Relaxed surfaces of ZnMgO2 (Pmmn)

Miller indices refer to the conventional cell with roughly a = 4.2 Å, b = 3.0 Å, c = 6.0 Å. A slab's termination, or an adsorbate's site, needn't be the most stable one. Unless it was free, the lattice is the bulk crystal's, which may come from another functional.

A (100) slab (6 Mg, 12 O and 6 Zn atoms), relaxed in r2SCAN:
24
Lattice="3.002 0 0 0 5.9858 0 0 0 24.9029" pbc="T T F"
O 2.251 5.23 7.124
Zn 0.75 0.759 7.173
O 2.251 2.26 7.155
Mg 0.75 3.743 7.201
O 0.75 0.771 9.289
Mg 2.251 2.231 9.286
O 0.75 3.703 9.276
Zn 2.251 5.237 9.256
Zn 0.75 0.753 11.398
O 2.251 2.28 11.394
Mg 0.75 3.749 11.394
O 2.251 5.212 11.389
O 0.75 0.774 13.514
Mg 2.251 2.237 13.509
O 0.75 3.706 13.509
Zn 2.251 5.233 13.505
Zn 0.75 0.749 15.647
O 2.251 2.283 15.627
Mg 0.75 3.755 15.617
O 2.251 5.215 15.614
Mg 2.251 2.243 17.702
O 0.75 3.726 17.748
Zn 2.251 5.227 17.729
O 0.75 0.756 17.779

A (012) slab (10 Mg, 20 O and 10 Zn atoms), relaxed in r2SCAN:
40
Lattice="4.2332 0 0 0 8.4781 0 0 0 22.8471" pbc="T T F"
O 3.175 0.009 7.136
Mg 1.058 0.026 7.21
O 1.058 2.131 7.161
Zn 3.175 2.133 7.21
Zn 1.058 4.248 7.223
O 3.175 4.242 7.186
O 1.058 6.378 7.175
Mg 3.175 6.357 7.205
Zn 3.175 0 9.286
Zn 1.058 2.13 9.305
O 3.175 2.14 9.335
Mg 3.175 4.236 9.3
O 1.058 4.271 9.339
O 3.175 6.336 9.275
Mg 1.058 6.366 9.299
O 1.058 8.459 9.283
Zn 1.058 0.001 11.429
O 3.175 0.01 11.44
O 1.058 2.137 11.446
Mg 3.175 2.11 11.42
Mg 1.058 4.242 11.428
O 3.175 4.215 11.401
O 1.058 6.343 11.407
Zn 3.175 6.351 11.419
Mg 1.058 2.116 13.547
O 3.175 2.081 13.509
O 1.058 4.212 13.512
Zn 3.175 4.222 13.542
Mg 3.175 8.465 13.548
O 1.058 0.016 13.572
Zn 1.058 6.352 13.561
O 3.175 6.371 13.564
Zn 3.175 2.104 15.624
Zn 1.058 4.219 15.637
Mg 3.175 6.327 15.637
Mg 1.058 8.474 15.642
O 1.058 2.11 15.661
O 3.175 4.221 15.686
O 1.058 6.344 15.711
O 3.175 8.452 15.672
